Relaxed structures: Fm-3m AgBr(110) on P21/c TaON(111)

2 cells of AgBr(110) on 1 of TaON(111), with [1-12] along [1-10]; the film is strained by +4.7% and −4.8% in the plane and +0.6% along its normal. The learned potential PET-MAD placed the film on the substrate, for up to three pairs of terminations. DFT then relaxed up to 6 Å on each side of the interface, with the rest of the substrate held and the rest of the film rigid, and the same atoms of each slab alone.

The interface (22 Ag, 22 Br, 28 N, 28 O and 28 Ta atoms), relaxed in r2SCAN+rVV10:
128
Lattice="7.0629 0 0 -2.9811 6.5724 0 0 0 56" pbc="T T F"
O 5.91 1.252 7.474
N 3.018 1.913 7.676
O -1.968 6.114 7.802
N 1.325 5.186 7.896
Ta 2.74 0.034 8.389
Ta 3.065 6.147 8.424
Ta 1.749 3.251 8.626
Ta 4.819 2.42 8.652
O -0.311 3.184 9.04
N 3.544 4.091 8.967
N 4.56 0.675 9.513
O 1.756 1.409 9.699
O -0.534 5.623 10.135
N 3.713 6.269 10.357
O 1.592 3.898 10.578
N 4.868 2.898 10.748
Ta -0.428 3.874 11.116
Ta 3.491 4.359 11.096
Ta 1.394 0.411 11.403
Ta 5.268 0.871 11.406
N -0.013 1.858 11.75
O 3.285 0.847 11.932
N -1.863 5.051 12.158
O 2.423 5.738 12.415
O 3.019 3.359 12.845
N 0.247 4.057 13.085
O 5.137 1.705 13.351
N 1.363 0.686 13.506
Ta 3.158 1.655 13.9
Ta -0.031 2.146 13.852
Ta 1.988 4.742 14.145
Ta -1.202 5.234 14.096
N 0.593 6.202 14.49
O 3.882 5.183 14.646
N 1.71 2.832 14.911
O -1.063 3.529 15.151
O -0.46 1.133 15.587
N 3.831 1.831 15.826
O -1.323 6.051 16.092
N 1.966 5.033 16.247
Ta 3.761 6.001 16.641
Ta 0.572 6.493 16.593
Ta 2.382 3.008 16.838
Ta 5.572 2.516 16.886
N 4.178 3.976 17.231
O 0.404 2.958 17.387
N 5.294 0.606 17.652
O 2.521 1.304 17.892
O 0.144 5.479 18.328
N -2.629 6.177 18.567
O 2.261 3.826 18.833
N 5.55 2.807 18.988
Ta 4.156 4.267 19.334
Ta 0.282 3.775 19.382
Ta 2.093 0.29 19.627
Ta 5.966 0.782 19.579
N 0.699 1.75 19.972
O 3.988 0.732 20.128
N -1.166 4.952 20.394
O 3.124 5.65 20.633
O 3.731 3.277 21.071
N 0.956 3.959 21.308
O 5.844 1.583 21.551
N 2.071 0.58 21.73
Ta 3.85 1.575 22.073
Ta 0.668 2.028 22.073
Ta -0.497 5.137 22.335
Ta 2.678 4.655 22.394
N 1.287 6.104 22.711
O 4.572 5.105 22.918
N 2.416 2.751 23.139
O -0.402 3.386 23.296
O 0.279 0.994 23.801
N 4.553 1.765 23.943
O -0.591 5.843 24.412
N 2.643 4.965 24.537
Ta 1.294 6.562 24.769
Ta -2.633 5.835 24.92
Ta -0.746 2.461 25.05
Ta 3.099 2.881 25.081
N 4.874 3.802 25.494
O 0.984 2.964 25.619
N 6.024 0.594 25.857
O 3.232 1.198 25.98
Ag 0.436 4.587 27.478
Br -1.655 6.141 27.504
Ag 5.332 0.399 27.866
Br 2.794 3.497 27.993
Br -0.699 2.861 29.534
Ag 1.772 1.497 29.655
Ag 4.197 4.799 29.828
Br 1.103 6.478 30.02
Ag 0.22 4.535 31.751
Br -2.257 6.434 31.808
Ag 5.29 1.576 31.854
Br 2.753 3.159 31.861
Ag 1.733 1.502 33.891
Br -0.778 3.145 33.891
Ag 3.774 4.788 33.891
Br 1.263 6.431 33.891
Ag 5.264 1.502 35.933
Br 2.753 3.145 35.933
Ag 0.242 4.788 35.933
Br -2.269 6.431 35.933
Ag 1.733 1.502 37.975
Br -0.778 3.145 37.975
Ag 3.774 4.788 37.975
Br 1.263 6.431 37.975
Ag 5.264 1.502 40.018
Br 2.753 3.145 40.018
Ag 0.242 4.788 40.018
Br -2.269 6.431 40.018
Ag 1.733 1.502 42.06
Br -0.778 3.145 42.06
Ag 3.774 4.788 42.06
Br 1.263 6.431 42.06
Ag 5.26 1.47 44.07
Ag 0.238 4.756 44.07
Br 2.763 3.176 44.182
Br -2.259 6.462 44.182
Br -0.883 3.15 46.108
Br 1.157 6.436 46.108
Ag 1.757 1.393 46.457
Ag 3.798 4.679 46.457
Ag 6.194 0.906 47.567
Ag 1.172 4.192 47.567
Br 3.053 2.761 48.489
Br -1.969 6.047 48.489

The strained slab of Fm-3m AgBr(110) alone (22 Ag and 22 Br atoms), relaxed in r2SCAN+rVV10:
44
Lattice="7.0629 0 0 -2.9811 6.5724 0 0 0 34.56" pbc="T T F"
Br 2.162 3.461 6.595
Br -2.084 6.263 6.954
Ag 0.091 4.861 7.195
Ag 3.818 4.148 8.576
Ag 2.103 1.797 8.711
Ag 6.709 0.395 9.175
Br -0.835 3.118 9.311
Br 1.08 6.522 9.281
Br 2.68 3.224 11.148
Ag 0.266 4.769 11.317
Ag 5.053 1.612 11.414
Br -2.144 6.357 11.464
Ag 1.752 1.492 13.398
Br -0.759 3.135 13.398
Ag 3.792 4.778 13.398
Br 1.281 6.421 13.398
Ag 5.283 1.492 15.44
Br 2.772 3.135 15.44
Ag 0.261 4.778 15.44
Br -2.25 6.421 15.44
Ag 1.752 1.492 17.483
Br -0.759 3.135 17.483
Ag 3.792 4.778 17.483
Br 1.281 6.421 17.483
Ag 5.283 1.492 19.525
Br 2.772 3.135 19.525
Ag 0.261 4.778 19.525
Br -2.25 6.421 19.525
Ag 1.752 1.492 21.567
Br -0.759 3.135 21.567
Ag 3.792 4.778 21.567
Br 1.281 6.421 21.567
Ag 5.278 1.46 23.578
Ag 0.256 4.746 23.578
Br 2.781 3.166 23.689
Br -2.24 6.452 23.689
Br -0.865 3.14 25.615
Br 1.176 6.426 25.615
Ag 1.776 1.383 25.964
Ag 3.817 4.669 25.964
Ag 6.212 0.896 27.075
Ag 1.19 4.182 27.075
Br 3.072 2.751 27.997
Br -1.95 6.037 27.997
